Relaxed structures: amorphous SiO2/HfO2 with an oxide layer of 50% Ga and 50% P

Each slab has the added oxide between SiO2 below and HfO2 above. Learned potentials melted, quenched and relaxed it. DFT then relaxed only its middle, for up to 12 steps.

A slab (Ga4Hf24O112P4Si24), relaxed in r2SCAN:
168
Lattice="10.5 0 0 0 10.5 0 0 0 30" pbc="T T F"
O 0.666 5.363 5.429
O 9.705 2.914 5.511
O 2.442 7.147 5.799
O 10.183 0.298 5.938
O 4.953 0.424 5.87
O 7.594 1.298 5.949
O 0.193 8.203 6.035
O 2.316 9.972 6.036
Si 10.303 4.247 6.245
Si 9.18 1.547 6.288
O 4.221 5.457 6.277
Si 0.956 6.766 6.252
O 5.508 2.968 6.405
O 6.653 5.391 6.543
O 4.506 8.368 6.497
Si 0.749 9.684 6.501
Si 6.073 1.426 6.552
Si 3.874 9.891 6.572
O 9.153 5.271 6.703
Si 3.725 6.947 6.735
Si 5.353 4.503 6.922
Si 7.882 5.614 7.548
O 0.578 3.699 7.566
O 9.308 1.839 7.886
O 0.909 6.389 7.852
O 6.154 0.969 8.117
O 0.769 9.697 8.134
O 3.804 10.355 8.136
O 7.91 7.113 8.198
O 3.369 6.848 8.331
O 5.13 4.514 8.543
Si 10.492 2.656 8.661
O 7.689 4.542 8.769
O 1.204 1.643 9.039
Si 2.011 6.292 9.037
Si 4.909 0.551 9.086
Si 0.991 0.086 9.462
Si 6.316 4.751 9.628
O 4.39 1.924 9.777
O 2.257 4.827 9.755
Si 7.744 7.178 9.815
O 9.866 3.342 9.978
O 6.41 6.283 10.182
O 1.531 7.245 10.255
O 5.289 10.079 10.325
O 10.157 0.066 10.402
O 9.053 6.456 10.449
O 2.206 10.095 10.421
O 7.664 8.63 10.512
O 6.147 3.703 10.819
Si 4.95 2.655 11.116
Si 2.422 4.395 11.338
Si 10.017 3.406 11.591
O 3.687 3.467 11.7
O 1.097 3.634 11.858
Si 1.63 7.043 11.868
Si 5.263 10.439 11.919
Si 10.026 0.413 11.986
Si 9.223 6.255 12.05
Si 2.295 9.907 12.041
O 5.612 1.525 12.077
Si 7.763 8.815 12.138
O 9.59 1.966 12.225
O 2.598 5.783 12.163
O 9.156 4.629 12.261
O 0.174 6.775 12.497
O 2.221 8.373 12.509
O 3.763 10.36 12.53
O 6.337 9.444 12.632
O 8.914 9.884 12.561
O 1.005 0.197 12.66
O 8.129 7.307 12.722
O 6.563 3.912 14.768
O 1.928 4.088 14.769
O 10.158 5.628 15.238
O 4.288 5.053 15.261
P 3.124 4.106 15.67
P 5.9 4.856 15.663
O 6.351 6.299 15.761
O 3.679 2.705 15.929
O 0.998 7.685 16.052
P 10.314 6.852 16.215
O 0.743 2.04 16.281
Hf 0.411 4.109 16.326
O 8.982 7.593 16.382
Ga 7.26 7.405 16.909
O 9.085 3.619 17.022
O 2.47 4.626 17.024
O 6.328 8.94 17.002
O 2.067 0.003 17.082
P 0.758 0.77 17.11
O 6.253 1.481 17.075
O 5.805 4.271 17.135
O 9.986 10.442 17.062
Ga 4.704 2.408 17.38
Ga 7.765 2.459 17.379
O 10.488 5.886 17.563
Hf 6.086 10.209 18.413
O 7.517 6.264 18.522
O 4.218 0.988 18.562
O 8.108 1.113 18.663
O 0.716 1.184 18.687
O 4.254 3.507 18.918
O 0.699 3.877 18.852
O 4.327 9.017 18.871
O 7.599 3.636 19.02
Hf 9.318 4.904 19.005
O 4.236 6.098 19.038
O 7.84 9.09 19.015
Hf 2.604 10.099 19.115
Hf 2.538 4.937 19.163
O 0.809 9.021 19.199
Hf 9.569 10.159 19.189
Hf 5.917 4.963 19.263
O 1.965 6.496 20.15
O 9.545 6.467 20.225
O 6.078 1.092 20.352
Hf 0.757 2.394 20.4
Hf 7.736 7.63 20.404
Hf 4.344 7.694 20.407
O 2.502 1.15 20.51
Hf 4.335 2.131 20.45
Hf 7.79 2.176 20.474
Ga 0.582 7.664 20.534
O 9.608 1.115 20.686
O 6.121 6.356 20.681
O 2.501 3.713 20.822
O 9.502 3.685 20.782
O 5.931 3.629 20.89
O 2.749 8.948 20.889
O 6.012 8.854 20.867
O 9.47 8.887 20.919
O 0.77 2.504 22.531
O 4.273 2.502 22.526
O 7.771 2.506 22.526
O 0.778 7.755 22.513
O 4.273 7.753 22.524
O 7.772 7.755 22.517
O 0.778 5.03 22.715
O 4.275 5.029 22.716
O 7.776 5.033 22.714
O 0.776 10.285 22.71
O 4.277 10.281 22.723
O 7.774 10.283 22.717
Hf 2.526 3.914 23.01
Hf 6.026 3.916 23.005
Hf 9.524 3.918 23.011
Hf 2.525 9.167 23.002
Hf 6.026 9.167 23.007
Hf 9.525 9.17 22.996
Hf 0.774 1.249 24.111
Hf 4.276 1.253 24.112
Hf 7.775 1.254 24.11
Hf 0.778 6.507 24.099
Hf 4.277 6.5 24.107
Hf 7.777 6.505 24.102
O 2.522 0.104 24.53
O 6.028 0.104 24.538
O 9.527 0.106 24.527
O 2.525 2.546 24.486
O 6.023 2.547 24.481
O 9.518 2.55 24.488
O 2.528 5.356 24.532
O 6.026 5.354 24.53
O 9.527 5.361 24.529
O 2.52 7.798 24.477
O 6.029 7.796 24.479
O 9.527 7.801 24.467

A slab (Ga4Hf24O112P4Si24), relaxed in r2SCAN:
168
Lattice="10.5 0 0 0 10.5 0 0 0 30" pbc="T T F"
O 9.567 7.525 5.342
O 6.724 8.22 5.32
O 1.742 6.793 5.798
O 4.538 7.1 5.841
Si 8.147 7.855 6.11
Si 0.199 6.823 6.32
Si 5.357 8.448 6.259
O 7.968 3.675 6.49
O 10.166 5.298 6.57
Si 3.17 6.574 6.57
O 4.016 9.436 6.601
O 6.979 1.038 6.782
O 5.403 3.307 6.77
O 3.407 5.007 6.821
O 8.493 9.266 6.892
O 7.877 6.436 6.954
Si 6.842 2.643 7.118
Si 8.683 5.002 7.176
O 6.141 8.973 7.616
Si 7.304 10.127 7.603
Si 4.506 4.257 7.737
O 0.11 7.643 7.722
O 3.148 7.397 7.974
Si 3.329 9.028 8.049
O 1.824 9.548 8.299
O 6.963 2.756 8.728
O 3.683 3.305 8.748
O 8.854 4.557 8.749
O 5.345 5.358 8.65
Si 0.592 8.653 8.886
O 7.638 0.006 9.13
O 9.391 1.949 9.376
Si 8.355 3.191 9.414
O 4.172 9.455 9.365
O 10.077 9.801 9.369
Si 9.051 0.404 9.884
O 0.668 7.708 10.213
Si 3.443 2.936 10.277
O 3.631 1.341 10.448
Si 5.173 5.394 10.357
Si 4.545 0.019 10.561
O 1.883 3.123 10.732
O 6.692 5.602 10.842
O 6.034 0.625 10.929
O 8.052 3.484 10.913
O 4.535 3.956 10.947
O 0.259 5.215 10.898
O 4.293 6.524 11.138
Si 10.434 6.754 11.303
O 9.054 0.363 11.527
O 8.82 6.929 11.473
Si 0.897 3.97 11.68
O 4.185 9.657 11.885
Si 7.532 6.137 12.127
Si 6.527 1.059 12.435
O 10.183 3.175 12.434
Si 8.551 3.426 12.412
O 1.949 4.607 12.75
O 1.673 9.405 12.66
O 0.634 7.012 12.755
O 7.632 2.189 12.917
Ga 4.683 6.806 12.921
O 5.178 1.675 13.033
O 8.162 4.879 13.007
O 6.495 6.951 13.064
Si 3.204 9.55 13.127
O 7.155 10.208 13.104
Si 8.791 10.327 13.09
O 9.615 8.955 13.282
Si 0.638 8.451 13.505
O 3.24 2.954 14.038
P 2.785 4.431 14.017
O 3.962 5.382 13.964
O 3.752 8.214 13.957
O 3.285 0.306 14.156
Si 4.193 1.658 14.269
O 9.165 0.604 14.474
O 1.167 8.441 15.02
O 1.841 4.606 15.181
O 4.99 1.619 15.65
Ga 2.827 8.301 15.756
O 8.239 6.693 16.323
Hf 8.862 0.537 16.417
O 8.862 4.239 16.451
O 2.999 6.811 16.71
O 2.5 1.593 16.767
Ga 4.128 0.709 16.9
O 10.498 1.608 16.914
O 7.505 1.843 16.917
O 0.08 6.062 16.855
O 6.061 4.67 16.97
P 9.148 5.627 16.977
O 3.551 9.47 17.034
O 7.192 9.682 16.959
Hf 1.974 5.288 17.093
O 3.621 4.061 17.242
Ga 8.312 8.246 17.205
O 9.825 9.296 17.197
P 1.305 1.734 17.694
Hf 7.481 3.491 17.839
P 4.9 4.428 17.933
O 1.325 3.157 18.302
O 8.712 5.526 18.5
O 4.945 0.548 18.616
O 1.379 0.609 18.755
O 5.42 3.229 18.798
O 4.726 5.678 18.789
O 8.689 0.412 18.878
O 1.644 8.553 19.014
Hf 6.787 9.915 18.993
O 1.623 5.558 19.072
O 8.045 8.194 19.118
Hf 10.376 9.599 19.227
Hf 3.459 9.429 19.255
O 5.359 8.494 19.411
O 7.817 3.109 19.715
Hf 1.535 3.862 20.324
Hf 8.705 6.543 20.348
Hf 4.793 1.769 20.419
Hf 1.558 7.022 20.449
O 10.195 7.929 20.41
Hf 8.876 1.684 20.527
O 3.242 2.878 20.478
Hf 4.902 6.721 20.466
O 10.462 2.788 20.601
O 6.737 0.517 20.747
O 3.33 8.02 20.704
O 3.586 0.216 20.798
O 10.173 0.085 20.944
O 10.418 5.484 20.944
O 6.807 5.966 20.856
O 3.192 5.538 21
O 1.555 1.532 22.56
O 5.066 1.533 22.557
O 8.56 1.539 22.557
O 1.563 6.782 22.552
O 5.058 6.784 22.555
O 8.559 6.787 22.552
O 1.56 4.252 22.748
O 5.059 4.255 22.745
O 1.558 9.505 22.75
O 8.558 9.51 22.748
O 8.559 4.26 22.752
O 5.059 9.506 22.754
Hf 3.308 0.119 23.04
Hf 6.809 0.125 23.042
Hf 10.308 0.124 23.041
Hf 3.309 5.37 23.035
Hf 6.808 5.373 23.035
Hf 10.311 5.371 23.035
Hf 1.558 2.785 24.143
Hf 5.06 2.787 24.139
Hf 8.559 2.787 24.144
Hf 1.558 8.032 24.138
Hf 5.058 8.034 24.141
Hf 8.558 8.037 24.137
O 3.311 1.49 24.51
O 6.813 1.492 24.517
O 10.306 1.491 24.518
O 3.309 6.738 24.51
O 6.808 6.741 24.509
O 10.311 6.74 24.506
O 3.31 3.932 24.566
O 6.807 3.935 24.564
O 10.31 3.934 24.567
O 3.305 9.181 24.569
O 6.809 9.183 24.567
O 10.307 9.182 24.565

A slab (Ga4Hf24O112P4Si24), relaxed in r2SCAN:
168
Lattice="10.5 0 0 0 10.5 0 0 0 30" pbc="T T F"
O 8.241 4.316 5.474
O 5.349 4.508 5.607
O 0.232 5.026 5.593
O 10.277 2.437 5.996
O 2.716 5.594 6.007
O 0.695 7.567 6.064
Si 9.689 3.949 6.18
O 0.072 10.287 6.242
Si 6.854 4.629 6.289
O 8.18 1.117 6.436
Si 1.188 6.043 6.411
O 2.595 9.152 6.423
Si 3.985 4.705 6.532
O 5.634 1.477 6.656
Si 0.996 9.025 6.731
Si 9.772 1.103 6.794
O 3.477 3.138 6.771
O 6.851 6.189 6.799
O 5.046 8.304 7.235
Si 7.044 1.832 7.351
O 6.988 3.467 7.44
Si 4.295 1.884 7.468
Si 3.743 9.258 7.572
Si 5.669 6.847 7.738
O 3.729 0.395 7.785
O 9.613 4.097 7.807
O 4.532 5.652 7.783
O 0.929 5.877 8.022
O 0.747 9.041 8.341
O 9.845 1.242 8.445
O 7.288 1.22 8.847
Si 10.188 5.199 8.845
O 4.702 2.615 8.853
O 3.22 8.6 8.965
O 8.946 6.193 9.13
O 6.398 7.083 9.163
Si 8.694 1.198 9.639
Si 1.717 8.711 9.565
O 2.543 3.729 9.814
Si 7.73 6.727 10.024
Si 3.954 3.03 10.193
O 0.198 4.568 10.277
O 8.804 10.287 10.347
O 1.165 7.405 10.369
O 1.665 9.925 10.617
O 8.622 2.267 10.882
O 8.244 7.946 10.914
O 4.777 4.138 11.028
Si 1.595 4.191 11.043
O 3.595 1.716 11.102
O 7.442 5.567 11.09
Si 8.686 9.311 11.601
O 2.2 5.526 11.78
Si 1.422 6.923 11.903
O 1.653 2.994 12.179
Si 1.234 9.649 12.155
O 10.167 9.321 12.251
Si 2.668 1.712 12.441
Si 7.982 2.586 12.365
O 6.353 2.716 12.387
Si 5.301 3.969 12.553
O 2.005 8.26 12.643
Si 7.654 5.372 12.671
O 0.083 6.474 12.731
O 8.552 4.035 12.845
O 7.627 9.633 12.77
O 1.645 0.516 12.869
O 6.147 5.197 13.201
O 3.848 1.312 13.537
O 8.303 1.477 13.49
O 4.028 3.864 13.517
O 8.299 6.633 13.483
P 9.766 6.737 14.033
Si 7.62 0.115 14.078
O 5.977 0.279 14.381
O 10.045 8.098 14.581
P 4.645 0.94 14.813
O 9.988 5.628 15.031
Ga 4.152 3.872 15.32
O 8.385 10.098 15.366
O 4.956 2.216 15.564
O 3.804 0.004 15.653
O 2.557 4.606 15.941
O 1.578 9.122 16.229
O 5.398 4.704 16.3
O 4.888 7.676 16.283
Hf 9.831 9.103 16.435
O 7.863 4.575 16.467
O 1.909 2.316 16.555
Ga 9.189 5.888 16.742
O 8.112 7.553 16.652
Hf 3.038 7.814 16.826
O 0.119 0.421 17.073
Hf 2.261 0.361 17.128
P 1.86 3.774 17.052
O 0.07 7.262 17.219
O 0.426 4.25 17.325
P 6.557 4.432 17.261
Hf 6.38 7.746 17.537
O 6.489 3.174 18.101
O 3.465 9.274 18.146
O 3.854 1.478 18.218
O 6.424 5.703 18.207
O 2.951 6.534 18.207
O 6.366 9.668 18.2
O 2.671 3.872 18.364
O 9.244 9.309 18.582
O 9.01 2.502 18.709
O 9.007 5.642 18.671
Ga 5.206 0.464 18.846
Hf 10.204 0.923 18.99
O 1.679 0.328 19.187
Ga 10.222 4.05 19.188
Hf 10.329 7.256 19.206
O 0.839 2.578 19.718
O 6.675 7.674 19.664
O 0.83 5.534 19.804
Hf 2.813 2.323 19.895
O 6.595 0.804 20.041
Hf 2.783 5.78 20.028
Hf 7.726 9.436 20.016
Hf 7.486 2.652 20.091
O 1.249 8.188 20.078
Hf 2.84 9.252 20.144
Hf 7.514 5.828 20.16
O 6.435 4.237 20.501
O 3.893 0.544 20.574
O 9.107 0.472 20.608
O 3.633 4.048 20.613
O 8.988 4.137 20.649
O 3.814 7.535 20.602
O 8.948 7.597 20.632
O 7.84 2.349 22.25
O 2.59 2.355 22.249
O 2.589 5.85 22.249
O 7.839 5.853 22.249
O 2.588 9.349 22.248
O 7.838 9.351 22.25
O 10.37 2.35 22.445
O 5.118 2.35 22.447
O 10.367 5.846 22.446
O 5.118 5.852 22.445
O 10.365 9.349 22.446
O 5.119 9.351 22.446
Hf 4.006 0.6 22.73
Hf 9.255 0.6 22.732
Hf 4.004 4.101 22.733
Hf 9.254 4.098 22.733
Hf 4.004 7.601 22.731
Hf 9.253 7.597 22.732
Hf 1.342 2.349 23.836
Hf 6.592 2.35 23.836
Hf 1.341 5.847 23.836
Hf 6.59 5.851 23.835
Hf 1.34 9.348 23.833
Hf 6.592 9.35 23.837
O 2.638 0.602 24.201
O 7.889 0.603 24.207
O 2.638 4.103 24.208
O 7.886 4.101 24.204
O 2.639 7.6 24.206
O 7.889 7.6 24.208
O 0.197 0.6 24.259
O 5.446 0.6 24.261
O 0.195 4.098 24.262
O 5.445 4.102 24.26
O 0.197 7.598 24.256
O 5.447 7.603 24.259

A slab (Ga4Hf24O112P4Si24), relaxed in r2SCAN:
168
Lattice="10.5 0 0 0 10.5 0 0 0 30" pbc="T T F"
O 6.974 1.133 5.464
O 4.211 0.313 5.644
O 1.548 0.157 5.688
O 9.504 0.503 5.654
O 8.792 3.213 5.653
Si 8.408 1.641 6.052
O 10.424 8.464 6.181
Si 5.689 0.572 6.314
O 9.564 5.928 6.302
Si 0.152 10.073 6.347
Si 2.854 0.858 6.36
O 3.076 2.492 6.435
Si 8.686 4.574 6.599
O 7.142 5.053 6.58
O 6.045 9.573 6.809
Si 9.586 7.378 7.079
O 4.683 4.481 7.197
O 8.088 7.968 7.178
O 5.433 1.809 7.351
Si 4.251 2.934 7.497
Si 5.97 5.375 7.644
O 8.391 1.663 7.687
O 5.741 6.997 7.723
Si 6.633 8.383 7.721
O 2.651 0.529 7.97
O 0.504 2.255 8.025
O 0.215 10.229 7.983
O 9.149 4.119 8.092
Si 9.465 2.589 8.489
Si 1.196 0.878 8.604
O 10.138 7.206 8.612
O 3.826 2.789 9.036
O 6.43 4.784 9.08
O 6.766 9.087 9.163
O 9.292 2.232 10.045
Si 0.202 6.702 10.014
O 1.133 0.989 10.206
O 0.85 5.228 10.285
O 1.268 7.853 10.407
Si 3.984 2.813 10.647
Si 6.057 4.874 10.669
Si 6.605 9.168 10.786
O 9.37 6.812 10.87
O 5.42 3.442 11.047
O 5.015 9.445 11.021
Si 10.443 1.717 11.069
O 5.043 6.106 11.072
O 2.848 3.783 11.221
O 3.923 1.351 11.359
O 7.072 7.774 11.449
O 7.407 5.143 11.506
Si 1.369 4.344 11.58
O 7.39 10.358 11.619
O 0.479 3.007 11.832
Si 8.108 6.567 11.79
Si 1.809 8.21 11.876
O 2.487 9.684 11.852
Si 3.957 10.332 11.854
O 9.852 0.63 12.082
O 2.983 7.178 12.212
Si 4.396 6.536 12.509
Si 8.547 10.495 12.77
O 1.369 5.191 12.915
O 0.608 8.07 12.92
O 8.724 6.571 13.27
O 4.498 5.265 13.425
O 8.793 9.06 13.396
O 5.09 7.775 13.466
O 4.456 10.212 13.453
Si 9.722 7.776 13.722
O 8.267 0.901 14.133
P 4.615 8.956 14.349
Ga 4.147 4.145 14.713
Ga 1.237 5.019 14.709
O 5.588 2.974 14.816
O 3.24 8.685 15.007
O 10.043 4.729 15.142
O 10.084 7.503 15.229
O 2.493 3.67 15.323
O 5.694 9.236 15.376
O 2.424 6.224 15.54
P 8.926 0.853 15.575
O 9.989 10.259 15.664
O 9.547 2.175 15.882
P 5.789 3.164 16.346
Si 2.776 7.612 16.265
O 7.759 0.56 16.552
O 4.743 4.365 16.607
Ga 10.08 8.662 16.597
O 7.214 3.59 16.677
Hf 9.379 4.031 16.785
O 5.211 1.931 17.048
O 1.37 8.028 17.101
Hf 6.668 9.435 17.15
Ga 2.715 4.144 17.185
O 4.094 7.569 17.176
O 8.345 8.387 17.304
O 0.877 4.486 17.452
O 9.359 5.815 17.919
O 2.973 0.103 18.422
O 2.852 5.594 18.545
Hf 0.845 6.31 18.491
O 3.089 2.977 18.59
O 6.262 0.187 18.743
O 9.319 2.995 18.668
O 6.247 8.187 18.704
O 9.498 0.146 18.756
O 6.323 5.727 18.882
Hf 4.488 1.558 19.02
Hf 4.511 6.798 19.123
Hf 8.031 6.864 19.059
Hf 8.013 1.467 19.241
O 6.291 2.732 19.212
O 10.146 7.8 19.34
O 2.861 8.213 19.477
P 2.786 9.729 19.686
O 0.9 5.32 20.238
Hf 9.805 9.53 20.307
O 1.404 9.99 20.346
Hf 9.876 3.895 20.405
Hf 2.748 4.014 20.353
Hf 6.388 4.297 20.394
O 8.266 5.282 20.406
O 4.151 10.259 20.399
O 4.481 5.143 20.488
Hf 6.217 9.339 20.473
O 7.947 0.07 20.736
O 7.983 8.061 20.733
O 4.297 2.543 20.811
O 8.19 2.697 20.907
O 1.075 2.81 20.853
O 4.981 7.753 20.859
O 2.824 3.839 22.502
O 6.336 3.837 22.505
O 9.832 3.839 22.505
O 2.828 9.086 22.497
O 6.336 9.086 22.499
O 9.831 9.087 22.498
O 2.827 1.31 22.697
O 6.332 1.309 22.695
O 9.829 1.31 22.7
O 2.83 6.559 22.698
O 6.328 6.557 22.694
O 9.828 6.558 22.698
Hf 1.078 2.426 22.989
Hf 4.579 2.423 22.981
Hf 8.081 2.427 22.987
Hf 1.078 7.673 22.98
Hf 4.58 7.673 22.982
Hf 8.079 7.675 22.98
Hf 2.828 5.087 24.089
Hf 6.329 5.089 24.088
Hf 9.828 5.088 24.091
Hf 2.828 10.334 24.084
Hf 6.331 10.338 24.084
Hf 9.829 10.335 24.085
O 1.078 0.981 24.515
O 4.58 0.982 24.507
O 8.079 0.984 24.514
O 1.081 3.791 24.465
O 4.576 3.792 24.453
O 8.084 3.793 24.464
O 1.077 6.234 24.512
O 4.58 6.235 24.515
O 8.075 6.236 24.512
O 1.081 9.038 24.454
O 4.58 9.041 24.453
O 8.082 9.041 24.455

A slab (Ga4Hf24O112P4Si24), relaxed in r2SCAN:
168
Lattice="10.5 0 0 0 10.5 0 0 0 30" pbc="T T F"
O 3.003 5.303 5.461
O 2.218 7.992 5.495
O 0.328 6.162 5.694
O 0.389 10.054 5.731
O 3.007 0.001 6.024
O 3.948 2.685 6.015
Si 1.937 6.441 5.999
O 8.006 0.011 6.152
O 5.602 4.932 6.241
O 9.13 8.247 6.22
Si 4.059 4.326 6.307
Si 1.809 9.397 6.256
O 8.254 5.712 6.459
Si 9.46 9.825 6.515
Si 9.542 6.713 6.572
Si 3.913 1.186 6.734
O 5.473 0.71 6.889
Si 6.841 5.403 7.238
Si 6.946 0.243 7.396
O 2.064 6.485 7.624
O 3.537 4.511 7.788
O 1.465 8.93 7.819
O 9.767 10.467 8.005
O 6.519 6.773 8.062
O 10.076 6.903 8.099
O 3.166 1.264 8.179
O 7.665 1.368 8.347
O 7.048 4.171 8.294
O 6.835 9.361 8.266
Si 1.074 7.456 8.46
Si 9.141 1.09 9.021
Si 6.793 7.977 9.121
O 10.055 2.446 9.257
Si 3.317 4.411 9.351
O 1.988 3.528 9.596
Si 3.109 0.788 9.71
O 4.781 3.896 9.788
Si 6.38 3.949 9.798
O 3.568 9.743 9.828
O 1.179 7.561 10.022
O 8.077 7.865 10.087
O 5.475 7.961 10.088
Si 0.872 2.547 10.198
O 1.619 1.096 10.267
O 3.074 5.714 10.253
O 9.234 0.429 10.515
O 6.752 2.536 10.55
O 4.208 1.609 10.589
Si 4.833 9.275 10.749
O 6.049 10.396 10.702
O 6.757 5.132 10.846
Si 5.731 1.425 11.128
Si 0.806 7.711 11.585
O 0.352 3.047 11.656
Si 8.406 7.805 11.692
O 9.837 7.049 11.848
O 0.618 9.329 11.803
Si 3.117 5.79 11.876
Si 9.79 10.28 11.905
Si 6.207 5.812 12.222
O 4.637 6.228 12.243
O 2.013 6.893 12.314
O 4.3 9.167 12.273
O 8.577 9.287 12.348
O 7.17 7.099 12.449
O 2.826 4.311 12.51
O 5.662 1.389 12.765
O 2.892 1.535 12.889
O 10.061 0.974 13
Si 0.021 2.525 13.148
Ga 4.004 0.161 13.17
Si 2.829 3.027 13.526
O 6.37 4.892 13.55
O 9.316 3.352 13.94
O 1.278 2.912 14.136
O 1.172 8.389 14.407
Ga 5.39 2.008 14.495
O 4.108 3.268 14.51
O 10.475 5.559 14.575
O 4.623 0.296 14.923
P 9.6 4.485 15.02
Hf 6.222 5.606 15.379
O 8.215 4.895 15.627
O 6.755 2.152 15.663
O 6.749 7.428 15.679
O 4.19 6.03 15.816
P 1.281 8.352 15.848
O 2.605 1.676 16.271
O 10.057 3.702 16.352
O 2.247 4.532 16.426
Ga 3.618 0.198 16.486
O 1.934 6.987 16.457
O 2.224 9.448 16.485
O 7.418 10.433 16.595
P 2.946 5.835 16.653
O 0.091 8.58 16.801
P 7.098 1.382 16.953
Hf 1.305 2.795 17.063
O 6.274 4.497 17.079
Hf 6.583 8.66 17.193
O 4.784 9.495 17.467
O 8.236 2.122 17.647
Hf 8.45 4.321 17.8
O 0.207 1.149 18.024
O 5.93 1.424 17.991
O 3.373 5.882 18.183
O 9.244 6.075 18.181
O 6.015 6.816 18.324
Hf 0.95 9.779 18.279
O 2.9 0.525 18.561
Hf 5.309 4.863 18.783
O 1.927 3.192 18.875
O 7.3 8.964 19.038
O 2.42 8.598 19.097
O 9.719 3.602 19.225
Ga 4.1 9.774 19.216
O 7.002 3.919 19.427
O 10.201 8.854 19.47
O 4.546 3.223 19.727
Hf 9.873 1.81 19.811
Hf 9.87 6.967 19.822
Hf 2.91 1.979 19.99
Hf 6.325 2.064 19.951
Hf 3.006 7.013 20.023
Hf 6.457 7.596 20.096
O 4.614 8.457 20.331
O 4.711 0.744 20.447
O 8.079 1.116 20.422
O 1.184 6.217 20.424
O 1.13 0.96 20.527
O 4.751 5.942 20.485
O 8.082 6.407 20.558
O 6.389 2.054 22.149
O 9.89 2.056 22.149
O 2.893 7.301 22.136
O 6.396 7.305 22.135
O 9.899 7.302 22.133
O 2.892 2.053 22.152
O 2.896 4.772 22.335
O 6.394 4.775 22.328
O 9.894 4.774 22.333
O 2.894 10.026 22.34
O 6.393 10.028 22.343
O 9.895 10.028 22.337
Hf 1.144 0.642 22.631
Hf 4.643 0.643 22.636
Hf 8.145 0.643 22.633
Hf 1.146 5.889 22.616
Hf 4.644 5.891 22.614
Hf 8.145 5.892 22.614
Hf 2.894 3.307 23.734
Hf 6.393 3.31 23.729
Hf 9.892 3.308 23.731
Hf 2.894 8.55 23.724
Hf 6.395 8.552 23.725
Hf 9.896 8.551 23.721
O 1.14 2.008 24.106
O 4.645 2.012 24.109
O 8.142 2.014 24.105
O 1.144 4.451 24.149
O 4.645 4.456 24.15
O 8.141 4.457 24.148
O 1.144 7.253 24.091
O 4.647 7.258 24.087
O 8.147 7.259 24.087
O 1.144 9.695 24.153
O 4.641 9.699 24.158
O 8.147 9.7 24.154
